Relaxed surfaces of Ca5Tl2Bi6 (Pbam)

Miller indices refer to the conventional cell with roughly a = 7.7 Å, b = 23.9 Å, c = 4.6 Å. A slab's termination, or an adsorbate's site, needn't be the most stable one. Unless it was free, the lattice is the bulk crystal's, which may come from another functional.

A (120) slab (48 Bi, 40 Ca and 16 Tl atoms), relaxed in r2SCAN+rVV10:
104
Lattice="9.3407 0 0 0 27.8642 0 0 0 27.6693" pbc="T T F"
Ca 0 27.813 7.957
Bi 2.324 5.801 8.268
Bi 7.017 5.801 8.268
Bi 0 18.496 8.461
Bi 4.67 18.517 8.463
Bi 4.67 24.931 8.593
Bi 2.333 14.611 8.68
Bi 7.007 14.611 8.68
Bi 0 24.844 8.679
Ca 0 12.3 8.848
Ca 4.67 12.305 8.865
Bi 2.494 1.345 9.227
Bi 6.847 1.345 9.227
Ca 0 7.866 9.328
Ca 4.67 7.862 9.305
Ca 0 21.596 9.282
Ca 4.67 21.642 9.273
Ca 0 3.803 9.505
Ca 4.67 3.847 9.51
Bi 2.334 10.154 9.885
Bi 7.006 10.154 9.885
Tl 2.399 26.149 10.011
Tl 6.942 26.149 10.011
Tl 2.334 19.023 10.211
Tl 7.007 19.023 10.211
Ca 0 15.94 10.51
Ca 4.67 15.949 10.501
Tl 2.31 5.777 11.212
Tl 7.031 5.777 11.212
Tl 2.326 13.01 11.173
Tl 7.015 13.01 11.173
Bi 2.331 21.797 11.515
Bi 7.009 21.797 11.515
Ca 4.67 0.4 11.858
Bi 2.297 2.706 11.949
Bi 7.044 2.706 11.949
Ca 4.67 24.126 11.902
Ca 0 0.387 11.962
Ca 0 24.118 11.952
Ca 4.67 10.239 12.291
Ca 0 10.262 12.303
Bi 4.67 7.003 12.532
Bi 0 7.038 12.586
Bi 2.334 17.055 12.626
Bi 7.006 17.055 12.626
Ca 4.67 19.805 12.846
Bi 4.67 13.449 12.919
Bi 0 13.453 12.946
Ca 0 19.812 12.862
Bi 2.34 26.214 13.04
Bi 7.001 26.214 13.04
Ca 4.67 4.023 13.802
Ca 0 4.07 13.867
Bi 2.33 9.743 14.629
Bi 7.011 9.743 14.629
Bi 4.67 22.504 14.723
Ca 4.67 16.145 14.807
Ca 0 16.152 14.823
Bi 0 22.508 14.75
Bi 2.336 18.902 15.043
Bi 7.005 18.902 15.043
Bi 0 1.09 15.137
Bi 4.67 1.055 15.083
Ca 0 25.718 15.378
Ca 4.67 25.695 15.366
Bi 2.374 5.387 15.72
Bi 6.967 5.387 15.72
Ca 4.67 7.706 15.707
Ca 4.67 11.839 15.717
Ca 0 7.693 15.811
Ca 0 11.831 15.767
Bi 2.339 14.16 16.154
Bi 7.002 14.16 16.154
Tl 2.36 2.316 16.458
Tl 6.98 2.316 16.458
Tl 2.345 22.947 16.497
Tl 6.996 22.947 16.497
Ca 0 20.008 17.168
Ca 4.67 20.017 17.159
Tl 2.336 16.933 17.459
Tl 7.004 16.933 17.459
Tl 2.271 9.808 17.658
Tl 7.07 9.808 17.658
Bi 2.336 25.803 17.784
Bi 7.005 25.803 17.784
Ca 0 4.246 18.159
Ca 4.67 4.29 18.165
Ca 4.67 0.227 18.341
Ca 0 0.231 18.364
Bi 2.176 6.748 18.443
Bi 7.164 6.748 18.443
Ca 0 14.315 18.396
Ca 4.67 14.361 18.387
Ca 0 23.652 18.805
Ca 4.67 23.657 18.821
Bi 4.67 11.113 18.99
Bi 2.337 21.346 18.989
Bi 7.004 21.346 18.989
Bi 0 11.025 19.076
Bi 0 17.44 19.206
Bi 4.67 17.461 19.208
Bi 2.346 2.292 19.401
Bi 6.994 2.292 19.401
Ca 4.67 8.143 19.712

A (121) slab (36 Bi, 30 Ca and 12 Tl atoms), relaxed in r2SCAN+rVV10 with the first 26 atoms held:
78
Lattice="8.8423 0 0 -3.9087 24.7755 0 0 0 25.877" pbc="T T F"
Bi -0.585 15.504 11.267
Bi 3.971 7.545 11.568
Ca 0.866 22.271 11.603
Ca 2.926 1.23 11.651
Ca 5.613 13.574 11.781
Bi 4.319 16.546 11.936
Bi -1.808 19.814 11.92
Bi -1.336 10.932 12.132
Ca 1.587 5.312 12.152
Bi 2.603 12.166 12.232
Tl -2.601 22.767 12.397
Tl 6.962 4.437 12.483
Ca 3.909 19.697 12.731
Tl 4.764 10.182 12.98
Tl 1.576 16.628 13.065
Bi 0.281 2.453 13.231
Bi 4.219 3.687 13.331
Ca 1.297 9.307 13.311
Bi 0.783 19.581 13.543
Bi 3.498 22.849 13.527
Ca 6.113 1.045 13.682
Ca -0.042 13.389 13.811
Bi -1.087 7.074 13.894
Ca -1.891 17.123 13.859
Bi -0.44 23.89 14.196
Ca 4.63 6.675 14.61
Bi -0.372 18.377 7.182
Tl -1.526 11.658 7.344
Bi 1.863 16.533 7.456
Tl 0.51 5.932 7.678
Bi 6.441 8.866 7.764
Tl 0.495 24.12 7.896
Ca -0.818 14.775 8.115
Bi 1.271 21.081 8.457
Ca 5.053 2.635 8.613
Ca 4.315 6.556 8.591
Bi 5.074 13.64 8.572
Ca -1.912 20.747 8.889
Tl 5.686 16.954 8.965
Bi 2.445 3.933 9.366
Bi 6.993 4.942 9.483
Bi 3.739 19.559 9.464
Ca 4.397 10.556 9.588
Bi -2.209 23.944 9.556
Bi 1.651 8.37 9.672
Ca 3.832 22.782 9.818
Bi 0.723 11.326 9.914
Ca -0.174 2.186 10.044
Ca 2.446 14.637 10.093
Ca 0.841 18.291 10.259
Bi 5.957 0.396 10.536
Ca 7.32 7.974 10.688
Bi 5.767 13.968 14.912
Ca -1.684 21.089 15.154
Bi 1.421 6.306 15.35
Ca 3.99 16.437 15.417
Ca 0.459 0.18 15.487
Ca 3.062 12.365 15.571
Bi 1.144 15.465 15.926
Bi 3.969 20.695 15.932
Ca 8.086 3.946 15.95
Bi 4.843 9.655 16.038
Bi 0.412 10.768 16.08
Tl 4.379 3.11 16.281
Tl 1.715 22.717 16.485
Bi -2.684 18.301 16.715
Ca 0.483 18.587 16.683
Ca -1.211 8.062 16.807
Bi 6.464 0.921 17.025
Ca 6.73 12.059 17.097
Tl -1.683 15.423 17.434
Tl 2.269 8.705 17.483
Bi 1.681 2.467 17.587
Bi 5.674 5.561 17.606
Ca -0.469 24.704 17.594
Bi -3.186 22.544 17.873
Ca 2.633 5.384 18.169
Bi -0.466 21.415 18.28

A (010) slab (24 Bi, 20 Ca and 8 Tl atoms), relaxed in r2SCAN+rVV10 with the first 28 atoms held:
52
Lattice="8.8423 0 0 3.9087 7.9315 0 0 0 36.5633" pbc="T T F"
Bi 4.493 0.045 12.101
Bi 2.027 4.011 12.101
Ca 1.484 0.923 13.29
Ca 7.859 4.889 13.29
Ca 4.672 2.906 13.764
Ca 11.047 6.872 13.764
Bi 7.681 2.028 14.954
Bi 5.214 5.994 14.954
Bi 2.777 1.728 16.155
Bi 9.153 5.693 16.155
Tl 5.52 0.684 16.594
Tl 3.054 4.65 16.594
Ca 0.145 0.09 17.317
Ca 6.52 4.056 17.317
Bi 8.904 2.789 19.246
Bi 6.438 6.754 19.246
Ca 3.188 1.983 19.395
Ca 9.563 5.949 19.395
Bi 6.313 1.177 19.545
Bi 3.847 5.143 19.545
Ca 6.231 3.876 21.473
Ca 12.606 7.841 21.473
Tl 9.697 3.282 22.196
Tl 7.231 7.248 22.196
Bi 3.598 2.238 22.635
Bi 9.974 6.204 22.635
Bi 7.537 1.938 23.836
Bi 5.07 5.904 23.836
Bi 9.67 3.265 7.377
Bi 7.201 7.229 7.371
Ca 0.06 0.042 7.699
Ca 6.44 4.001 7.699
Bi 5.781 0.846 7.986
Bi 3.321 4.816 7.975
Ca 3.356 2.093 9.708
Ca 9.736 6.051 9.708
Tl 8.776 2.709 10.27
Tl 6.312 6.676 10.265
Bi 6 3.735 10.895
Bi 12.378 7.697 10.895
Ca 1.667 1.096 25.06
Ca 8.096 4.977 25.06
Ca 4.983 2.985 25.486
Ca 11.255 7.116 25.486
Bi 8.288 7.905 26.473
Bi 2.133 4.077 26.742
Tl 4.672 5.656 27.807
Bi 8.936 0.584 28.028
Bi 6.941 3.792 28.028
Ca 2.976 1.718 28.627
Ca 9.232 5.875 28.627
Tl 6.136 1.066 29.152

A (141) slab (48 Bi, 40 Ca and 16 Tl atoms), relaxed in r2SCAN+rVV10 with the first 40 atoms held:
104
Lattice="8.8423 0 0 1.0249 28.3293 0 0 0 28.5312" pbc="T T F"
Bi 6.065 13.375 11.93
Ca 7.977 21.107 11.952
Tl 7.266 26.936 12.039
Ca 7.859 1.928 12.179
Ca 4.171 16.016 12.292
Bi 6.816 18.013 12.309
Bi 1.808 23.561 12.298
Bi 1.161 14.539 12.354
Tl 3.322 12.427 12.549
Bi 6.313 9.188 12.606
Ca 8.697 11.495 12.636
Bi 4.523 26.716 13.15
Ca 3.188 8.613 13.19
Bi 2.877 18.84 13.23
Ca 6.52 5.731 13.744
Tl 3.054 4.799 13.831
Bi 8.904 8.038 13.774
Bi 5.214 2.688 14.026
Ca 2.205 1.21 14.087
Bi 5.593 21.995 14.081
Bi 9.427 27.543 14.071
Ca 7.359 15.298 14.201
Tl 8.976 18.619 14.341
Bi 0.311 3.851 14.45
Ca 8.266 24.449 14.428
Ca 2.467 21.667 14.833
Bi 3.598 11.155 15.216
Ca 5.51 18.886 15.238
Tl 4.8 24.715 15.325
Ca 6.417 28.037 15.465
Bi 7.537 12.318 15.639
Ca 1.704 13.795 15.578
Bi 4.349 15.792 15.594
Bi 8.183 21.34 15.584
Tl 0.855 10.206 15.835
Bi 3.847 6.967 15.892
Ca 6.231 9.275 15.921
Bi 2.057 24.495 16.436
Ca 0.721 6.392 16.476
Bi 9.253 16.619 16.516
Bi 1.892 26.416 7.453
Ca 2.551 18.914 7.691
Bi 0.976 16.084 7.881
Tl 7.066 22.762 7.947
Tl 0.068 1.09 8.254
Ca 3.298 0.133 8.44
Ca 7.656 26.19 8.4
Bi 4.498 21.245 8.731
Ca 1.911 23.291 8.84
Bi 4.46 25.381 8.756
Bi 9.034 20.384 9.049
Bi 3.826 16.329 9.058
Bi 8.948 10.988 9.161
Ca 6.258 18.647 9.248
Ca 1.079 4.041 9.481
Ca 2.072 13.527 9.489
Bi 6.206 0.68 9.698
Tl 7.195 15.376 9.843
Tl 5.491 7.419 9.924
Ca 5.924 10.855 10.002
Bi 2.719 10.264 10.396
Ca 8.929 7.947 10.585
Bi 7.383 5.055 10.733
Bi 8.002 24.2 10.787
Bi 1.995 1.442 10.897
Ca 4.656 3.366 10.936
Ca 0.997 17.497 10.894
Bi 2.905 6.137 11.042
Tl 2.618 20.804 11.041
Ca 1.998 26.658 11.009
Ca 4.898 23.866 11.512
Ca 4.011 3.521 17.076
Bi 6.444 5.847 17.071
Bi 2.761 0.506 17.165
Tl 0.549 2.66 17.267
Bi 7.08 25.319 17.285
Ca 9.752 27.383 17.299
Ca 5.622 22.314 17.548
Ca 4.987 13.104 17.623
Bi 3.153 20.019 17.557
Bi 6.595 1.59 17.797
Tl 6.507 16.381 17.765
Ca 8.669 19.428 18.042
Ca 3.046 16.814 18.299
Bi 1.247 8.995 18.581
Ca 4.048 25.861 18.582
Ca 8.219 11.596 18.745
Bi 5.064 10.039 18.87
Bi 1.587 14.021 18.891
Tl 2.05 22.648 19.031
Ca 3.811 6.991 19.118
Tl 7.289 8.024 19.22
Bi 1.224 4.829 19.341
Bi 5.448 19.015 19.35
Ca 6.876 4.109 19.68
Tl 7.503 27.668 19.786
Bi 7.593 14.611 19.88
Ca 8.202 24.448 20.157
Ca 2.658 0.826 20.286
Bi 7.153 21.34 20.31
Bi 3.827 3.867 20.467
Bi 1.478 26.761 20.548
Bi 4.722 23.306 20.807
Bi 5.51 26.179 21.546

A (151) slab (48 Bi, 40 Ca and 16 Tl atoms), relaxed in r2SCAN+rVV10 with the first 48 atoms held:
104
Lattice="8.8423 0 0 3.4918 30.7261 0 0 0 26.7271" pbc="T T F"
Tl 4.043 12.393 11.034
Bi 7.507 4.877 11.105
Bi 9.501 15.777 11.137
Bi 7.755 0.642 11.33
Ca 1.297 2.932 11.606
Tl 4.764 3.868 11.619
Bi 2.603 5.988 11.651
Ca 5.613 7.464 11.748
Ca 3.333 18.179 11.744
Bi 4.493 21.293 11.72
Ca 4.63 0.008 11.849
Ca 6.375 15.371 11.849
Ca 7.138 23.277 11.95
Bi 8.258 9.448 11.978
Ca 9.418 12.562 11.954
Bi 10.148 24.753 12.047
Tl 7.987 26.873 12.078
Ca 11.454 27.809 12.092
Bi 4.996 30.1 12.368
Bi 3.25 14.965 12.561
Bi 5.244 25.864 12.592
Tl 8.708 18.349 12.664
Bi 4.319 10.171 12.982
Ca 10.326 21.636 13.158
Ca 8.8 6.546 13.569
Bi 5.965 18.011 13.745
Bi 5.04 2.318 14.135
Tl 1.576 9.833 14.063
Bi 7.034 13.217 14.166
Bi 8.78 28.809 14.359
Ca 7.673 0.373 14.636
Tl 2.297 1.309 14.649
Bi 8.978 3.429 14.681
Bi 10.869 18.734 14.749
Ca 3.146 4.905 14.778
Ca 9.708 15.62 14.773
Ca 3.909 12.811 14.878
Ca 5.655 28.174 14.878
Bi 5.791 6.889 15.007
Ca 6.952 10.003 14.983
Ca 4.672 20.718 14.979
Bi 7.681 22.194 15.076
Tl 5.52 24.314 15.108
Ca 8.987 25.25 15.121
Bi 11.371 27.54 15.397
Bi 9.625 12.405 15.59
Bi 2.777 23.305 15.622
Tl 6.241 15.789 15.693
Bi 2.671 7.933 7.233
Ca 4.063 10.893 7.523
Bi 10.243 22.944 7.621
Bi 3.299 18.369 7.949
Bi 1.54 3.075 8.137
Tl 8.531 14.684 8.19
Bi 5.354 8.192 8.621
Ca 3.886 5.299 8.701
Bi 7.351 23.303 8.661
Bi 5.98 13.11 8.844
Ca 7.356 2.571 8.943
Ca 5.728 20.492 8.917
Tl 10.484 29.445 8.893
Bi 1.647 12.159 8.974
Ca 9.022 18.067 9.031
Ca 9.492 25.807 9.026
Tl 9.412 6.273 9.078
Ca 7.714 10.434 9.052
Ca 3.368 15.108 9.125
Bi 3.815 27.333 9.12
Bi 4.125 1.966 9.219
Ca 5.049 30.377 9.18
Bi 5.775 17.34 9.375
Tl 2.377 20.892 9.513
Bi 7.693 28.415 9.478
Ca 3.838 24.147 10.006
Ca 2.426 9.091 10.47
Bi 8.432 20.675 10.68
Bi 1.852 7.507 16.047
Ca 7.858 19.091 16.257
Ca 6.446 4.035 16.721
Tl 7.907 7.29 17.214
Bi 6.083 30.493 17.249
Bi 4.509 10.842 17.352
Bi 6.159 26.216 17.508
Ca 8.727 28.531 17.548
Bi 6.469 0.849 17.607
Ca 6.916 13.074 17.602
Tl 9.714 21.909 17.649
Ca 0.792 2.375 17.701
Ca 1.263 10.115 17.696
Ca 2.57 17.748 17.675
Ca 4.556 7.691 17.81
Bi 8.637 16.023 17.753
Ca 2.928 25.611 17.785
Tl 12.134 29.463 17.834
Bi 4.304 15.072 17.883
Ca 6.398 22.883 18.026
Bi 2.933 4.879 18.066
Bi 4.93 19.99 18.106
Tl 1.753 13.498 18.537
Bi 8.744 25.107 18.59
Bi 6.986 9.813 18.778
Bi 8.883 5.238 19.106
Ca 6.221 17.289 19.204
Bi 7.613 20.249 19.494

A (161) slab (48 Bi, 40 Ca and 16 Tl atoms), relaxed in r2SCAN+rVV10 with the first 40 atoms held:
104
Lattice="8.8423 0 0 -2.8837 33.423 0 0 0 26.1747" pbc="T T F"
Ca 1.746 31.783 11.03
Ca 1.297 1.295 11.053
Tl 4.764 2.225 11.151
Tl 4.043 10.768 11.341
Bi -1.131 26.866 11.329
Bi 2.603 4.334 11.375
Ca 3.951 22.604 11.509
Bi -1.38 31.104 11.49
Ca 5.613 5.795 11.606
Bi 0.659 14.129 11.75
Bi -0.41 18.94 11.765
Bi -0.585 7.75 12.014
Ca 0.576 10.853 12.273
Ca 6.375 13.66 12.423
Ca 3.333 16.466 12.572
Bi 4.493 19.57 12.831
Bi 4.319 8.379 13.08
Bi 3.25 13.191 13.095
Ca -1.704 21.525 13.239
Ca -0.042 4.716 13.336
Bi 2.405 29.638 13.356
Bi 5.04 0.454 13.516
Tl -0.134 16.552 13.504
Bi 1.306 22.985 13.47
Tl -0.855 25.094 13.694
Ca 2.612 26.025 13.792
Ca -0.721 28.96 13.815
Ca 4.789 31.895 13.838
Tl -0.587 32.825 13.936
Tl 1.576 7.945 14.126
Bi 5.244 24.043 14.114
Bi 0.136 1.511 14.16
Ca 1.484 19.78 14.294
Bi 4.996 28.281 14.275
Ca 3.146 2.971 14.391
Bi 7.034 11.305 14.535
Bi 5.965 16.117 14.55
Bi 5.791 4.926 14.799
Ca 6.952 8.03 15.058
Ca 3.909 10.837 15.208
Bi 1.638 1.757 7.541
Bi 2.366 8.096 7.476
Tl 5.728 13.465 7.671
Ca 3.329 27.362 7.811
Tl 4.19 31.071 7.754
Bi 6.211 28.663 7.935
Ca 4.71 10.227 7.992
Tl 4.019 23.535 8.049
Ca 7.411 1.025 8.269
Bi 1.439 29.783 8.333
Ca -1.305 31.629 8.324
Bi -0.216 13.634 8.404
Ca 4.152 3.897 8.494
Bi 5.099 6.98 8.469
Bi 4.143 0.538 8.621
Tl 0.799 4.73 8.667
Bi 1.802 21.645 8.78
Bi 3.309 17.131 8.931
Ca 6.303 25.572 8.874
Ca 8.054 8.48 9.006
Bi 1.716 10.7 9.104
Ca 3.084 13.803 9.651
Ca 0.208 16.62 9.736
Bi 6.695 22.441 9.721
Bi 5.85 15.714 9.897
Ca 5.683 19.297 9.904
Bi 6.886 11.422 10.003
Bi 7.32 3.471 10.309
Ca 0.593 24.082 10.598
Bi 3.581 25.816 10.636
Ca 2.455 7.48 10.658
Tl 2.331 19.486 10.689
Bi 4.895 32.486 10.676
Tl 1.52 28.063 10.783
Ca 5.024 28.882 10.98
Ca 0.581 13.785 15.298
Bi 2.077 16.651 15.552
Bi 0.81 10.5 15.821
Ca 4.658 18.662 15.918
Ca 6.077 1.944 16.22
Bi 1.713 5.229 16.188
Tl 4.972 21.926 16.173
Bi -0.259 26.792 16.221
Bi -1.228 20.319 16.333
Tl 5.487 13.639 16.35
Bi -0.182 31.161 16.421
Ca 5.417 26.089 16.493
Ca 2.39 29.111 16.53
Ca 0.745 23.123 16.557
Tl 5.887 30.05 16.795
Ca -0.713 17.104 16.894
Bi 3.771 32.17 16.938
Ca 0.942 0.38 17.047
Bi 2.382 25.867 17.248
Bi 2.618 20.67 17.321
Tl 7.797 4.598 17.351
Ca 4.6 5.613 17.601
Bi 3.084 2.755 17.658
Ca 1.345 7.995 17.676
Bi 4.446 9.039 17.866
Ca 7.097 10.931 17.896
Bi 1.572 12.294 18.162
Bi -0.856 14.046 18.319
Bi 7.083 7.627 18.453

A (231) slab (48 Bi, 40 Ca and 16 Tl atoms), relaxed in r2SCAN+rVV10 with the first 39 atoms held:
104
Lattice="11.9843 0 0 -1.0638 25.0593 0 0 0 26.2175" pbc="T T F"
Ca 11.791 3.191 11.042
Ca 4.811 6.95 11.135
Bi 0.761 0.092 11.15
Ca 6.099 23.884 11.22
Bi 7.48 8.898 11.43
Bi 2.937 4.247 11.615
Ca 10.696 8.942 11.738
Bi 6.471 13.638 11.862
Bi 1.928 8.986 12.047
Ca 4.597 10.935 12.342
Bi 8.647 17.793 12.326
Ca 2.245 19.06 12.256
Ca 9.601 14.693 12.435
Ca 3.609 15.138 12.601
Tl 5.713 18.177 12.553
Bi 0.479 16.31 12.861
Bi 5.128 21.195 12.904
Bi 6.753 5.014 12.991
Tl 9.687 5.453 13.073
Tl 8.065 11.407 13.145
Ca 8.344 20.959 13.109
Bi 10.999 11.845 13.226
Bi -0.424 20.724 13.313
Bi 5.289 0.549 13.356
Ca 2.159 1.722 13.616
Tl -1.009 23.742 13.665
Ca 8.151 2.166 13.782
Ca 1.171 5.925 13.876
Bi 8.041 24.126 13.891
Ca 2.459 22.859 13.961
Bi 3.84 7.873 14.17
Bi 11.281 3.222 14.356
Ca 7.056 7.917 14.479
Bi 2.831 12.613 14.602
Bi 10.272 7.961 14.788
Ca 10.589 18.035 14.997
Ca 0.957 9.91 15.082
Bi 5.007 16.768 15.067
Ca 5.961 13.668 15.176
Bi 2.225 7.12 7.432
Tl 5.141 7.372 7.682
Ca 4.054 23.174 7.926
Tl 7.52 0.891 7.956
Bi 0.433 2.1 8.037
Bi 7.092 22.735 8.087
Bi 4.448 1.089 8.225
Ca 9.499 3.507 8.28
Ca 2.967 4.025 8.355
Ca 8.528 8.057 8.595
Bi 11.042 10.078 8.709
Ca 9.47 24.777 8.78
Bi 6.822 5.298 8.99
Ca 2.273 10.003 8.985
Bi 1.453 18.988 9.041
Bi 10.162 14.797 9.129
Bi 5.79 10.052 9.158
Ca 1.281 15.672 9.673
Ca 8.529 11.924 9.807
Ca 5.936 20.153 9.81
Bi 8.985 20.956 9.814
Bi 4.163 17.401 9.909
Ca 7.287 16.033 9.986
Tl 10.691 17.912 9.971
Bi 10.436 6.006 10.2
Bi 2.849 12.946 10.213
Tl 1.417 6.517 10.275
Tl -0.078 12.463 10.348
Ca 0.031 21.88 10.428
Bi 3.199 21.769 10.595
Bi 8.895 1.542 10.78
Ca 5.796 2.744 10.834
Tl 2.667 24.877 10.84
Ca -0.01 14.141 15.404
Bi 8.793 15.374 15.402
Tl 2.027 17.106 15.387
Bi 1.335 20.114 15.716
Ca 4.59 20.009 15.825
Tl 5.843 4.378 15.875
Tl 4.356 10.352 15.944
Bi 2.93 3.892 16.009
Bi 7.33 10.873 16.027
Ca 10.472 0.831 16.217
Bi 0.476 24.551 16.223
Tl 6.209 23.9 16.34
Ca 9.212 4.92 16.411
Bi 7.758 20.514 16.437
Ca 10.688 21.814 16.422
Ca 4.485 1.09 16.536
Bi 7.583 2.043 17.067
Bi -0.031 6.809 17.062
Bi 3.539 22.876 17.094
Ca 3.487 6.858 17.235
Bi 10.877 11.569 17.171
Ca 7.232 17.264 17.421
Bi 6.701 6.781 17.503
Ca 9.211 8.787 17.626
Ca 2.779 12.908 17.846
Ca 8.253 13.415 17.934
Bi 1.326 15.915 17.977
Bi 5.317 14.854 18.129
Tl 10.308 16.04 18.111
Bi 9.928 19.125 18.057
Tl 0.577 9.508 18.521
Bi 3.493 9.774 18.765

A (161) slab (48 Bi, 40 Ca and 16 Tl atoms), relaxed in r2SCAN+rVV10 with the first 37 atoms held:
104
Lattice="8.8423 0 0 -2.8837 33.423 0 0 0 26.0152" pbc="T T F"
Bi 0.311 1.913 11.169
Bi 1.161 12.804 11.216
Tl 2.601 19.238 11.181
Bi 0.062 6.151 11.33
Ca 2.509 31.074 11.35
Ca 4.171 14.265 11.446
Bi -0.783 22.599 11.591
Bi -1.852 27.41 11.606
Bi 6.816 16.22 11.855
Ca -0.866 19.323 12.113
Ca 4.934 22.13 12.263
Ca 1.891 24.936 12.413
Bi 3.052 28.04 12.671
Bi 2.877 16.849 12.92
Bi 1.808 21.661 12.935
Ca 5.696 29.995 13.08
Bi 3.847 4.685 13.196
Ca 7.359 13.186 13.176
Tl -1.576 25.022 13.345
Bi -0.136 31.455 13.31
Bi 3.598 8.924 13.357
Tl 0.587 0.141 13.534
Ca 4.054 1.072 13.632
Ca 0.721 4.007 13.656
Ca 6.231 6.941 13.679
Tl 0.855 7.872 13.777
Bi 7.537 9.981 14.001
Tl 0.134 16.415 13.966
Bi 3.802 32.513 13.954
Bi 6.438 3.328 14.115
Ca 0.042 28.25 14.135
Ca 1.704 11.441 14.231
Bi 5.593 19.775 14.376
Bi 4.523 24.587 14.391
Bi 4.349 13.396 14.64
Ca 5.51 16.5 14.898
Ca 2.467 19.306 15.048
Bi 1.241 15.148 6.983
Bi -0.019 10.344 7.469
Ca 2.614 18.099 7.542
Ca 4.718 2.399 7.646
Tl 5.55 6.097 7.577
Bi 7.586 3.705 7.747
Tl 2.598 31.948 7.884
Ca 5.813 9.46 8.121
Bi 2.791 4.8 8.15
Ca 0.031 6.666 8.162
Ca 2.499 12.392 8.244
Bi 2.521 8.974 8.286
Bi 3.891 15.329 8.421
Tl -1.734 21.79 8.555
Bi 1.898 25.46 8.646
Ca 7.722 0.622 8.726
Tl -0.864 13.404 8.728
Bi 0.383 30.067 8.655
Ca 6.262 17.49 9.036
Bi 0.205 19.208 9.109
Bi 4.538 20.19 9.082
Ca 1.964 22.168 9.538
Ca -1.237 25.064 9.62
Bi 5.262 30.914 9.575
Ca 4.237 27.777 9.752
Bi 4.365 24.517 10.13
Bi 5.866 11.777 10.338
Ca 0.982 16.008 10.316
Ca -0.85 32.539 10.432
Bi 4.986 0.851 10.452
Bi 6.313 7.48 10.503
Tl 0.917 27.837 10.485
Tl 2.962 3.126 10.64
Ca 6.468 3.907 10.82
Ca 3.182 6.814 10.768
Ca -0.319 9.855 10.828
Tl 3.202 10.511 10.888
Ca -0.837 22.216 15.14
Bi 0.637 25.098 15.385
Bi -0.625 18.916 15.684
Bi 0.436 13.956 15.789
Ca 3.212 27.125 15.751
Tl 3.525 30.392 16.008
Bi 1.163 1.825 16.065
Ca 5.035 10.419 16.059
Tl 4.067 22.11 16.192
Bi 6.162 28.773 16.156
Ca 6.836 1.136 16.34
Bi 1.179 6.156 16.251
Ca 3.758 4.106 16.364
Ca -0.716 31.566 16.395
Tl 7.212 5.11 16.643
Bi 4.999 7.171 16.675
Ca -2.149 25.567 16.73
Ca -0.626 8.744 16.892
Tl 6.477 13.65 16.877
Bi 3.803 0.877 17.08
Bi 1.183 29.135 17.166
Bi 1.429 11.36 17.54
Ca 3.142 14.174 17.497
Ca -0.119 16.527 17.632
Bi 3.065 17.45 17.594
Ca 5.653 19.438 17.717
Bi 0.095 20.717 18.032
Bi 6.544 22.534 18.151
Bi 7.359 11.418 18.607
Bi 5.604 16.075 18.598

A (201) slab (48 Bi, 40 Ca and 16 Tl atoms), relaxed in r2SCAN+rVV10 with the first 44 atoms held:
104
Lattice="11.9843 0 0 0 23.4716 0 0 0 26.8569" pbc="T T F"
Tl 3.695 2.801 11.511
Tl 9.687 8.935 11.511
Bi 0.761 3.24 11.589
Bi 6.753 8.496 11.589
Bi 9.832 0.149 11.691
Bi 3.84 11.586 11.691
Ca 0.957 13.813 11.832
Ca 6.949 21.394 11.832
Ca 1.064 0 11.965
Ca 7.056 11.736 11.965
Ca 7.163 2.078 12.098
Ca 1.171 9.658 12.098
Bi 10.272 11.885 12.239
Bi 4.28 23.322 12.239
Bi 7.359 14.976 12.342
Bi 1.367 20.231 12.342
Tl 4.425 14.537 12.419
Tl 10.417 20.671 12.419
Ca 2.159 5.631 13.327
Ca 8.151 6.105 13.327
Bi 11.175 16.177 13.362
Bi 5.183 19.03 13.362
Bi 5.289 4.441 13.495
Bi 11.281 7.295 13.495
Ca 2.321 17.367 13.529
Ca 8.313 17.841 13.529
Tl 0.055 2.801 14.438
Tl 6.047 8.935 14.438
Bi 9.105 3.24 14.515
Bi 3.113 8.496 14.515
Bi 6.192 0.149 14.618
Bi 0.2 11.586 14.618
Ca 9.301 13.813 14.759
Ca 3.309 21.394 14.759
Ca 9.408 0 14.891
Ca 3.416 11.736 14.891
Ca 3.523 2.078 15.024
Ca 9.515 9.658 15.024
Bi 6.632 11.885 15.165
Bi 0.64 23.322 15.165
Tl 0.785 14.537 15.345
Bi 3.719 14.976 15.268
Bi 9.711 20.231 15.268
Tl 6.777 20.671 15.345
Bi 6.517 16.375 7.626
Bi 0.524 18.833 7.626
Ca 9.563 17.364 7.856
Ca 3.571 17.843 7.856
Bi 4.516 3.189 8.604
Bi 10.508 8.547 8.604
Bi 1.366 0.058 8.74
Tl 7.435 2.757 8.658
Tl 1.443 8.979 8.658
Bi 7.358 11.678 8.74
Ca 10.572 11.749 9.003
Ca 4.58 23.458 9.003
Ca 4.887 13.888 9.106
Ca 10.879 21.319 9.106
Bi 2.12 11.951 9.172
Bi 11.107 14.903 9.177
Bi 5.115 20.305 9.177
Bi 8.112 23.256 9.172
Ca 10.81 1.942 9.328
Ca 4.818 9.793 9.328
Tl 8.175 14.516 9.384
Tl 2.183 20.692 9.384
Ca 5.773 5.53 10.447
Ca 11.765 6.206 10.447
Bi 2.817 16.143 10.463
Bi 8.809 19.064 10.463
Bi 9.027 4.362 10.621
Bi 3.035 7.374 10.621
Ca 5.936 17.493 10.643
Ca 11.928 17.714 10.643
Ca 10.528 5.757 16.214
Ca 4.536 5.978 16.214
Bi 7.437 16.098 16.236
Bi 1.445 19.11 16.236
Bi 1.663 4.407 16.393
Bi 7.655 7.328 16.393
Ca 10.691 17.266 16.41
Ca 4.699 17.942 16.41
Tl 8.289 2.78 17.473
Tl 2.296 8.956 17.473
Ca 5.654 13.678 17.529
Ca 11.646 21.529 17.529
Bi 2.36 0.215 17.684
Bi 5.357 3.167 17.679
Bi 11.349 8.569 17.679
Bi 8.352 11.521 17.684
Ca 11.577 2.152 17.75
Ca 5.585 9.583 17.75
Ca 5.892 0.014 17.854
Ca 11.884 11.722 17.854
Bi 3.114 11.794 18.117
Bi 9.106 23.414 18.117
Tl 9.029 14.493 18.199
Tl 3.037 20.715 18.199
Bi 11.948 14.924 18.253
Bi 5.956 20.283 18.253
Ca 6.901 5.628 19.001
Ca 0.909 6.107 19.001
Bi 9.947 4.639 19.231
Bi 3.955 7.097 19.231
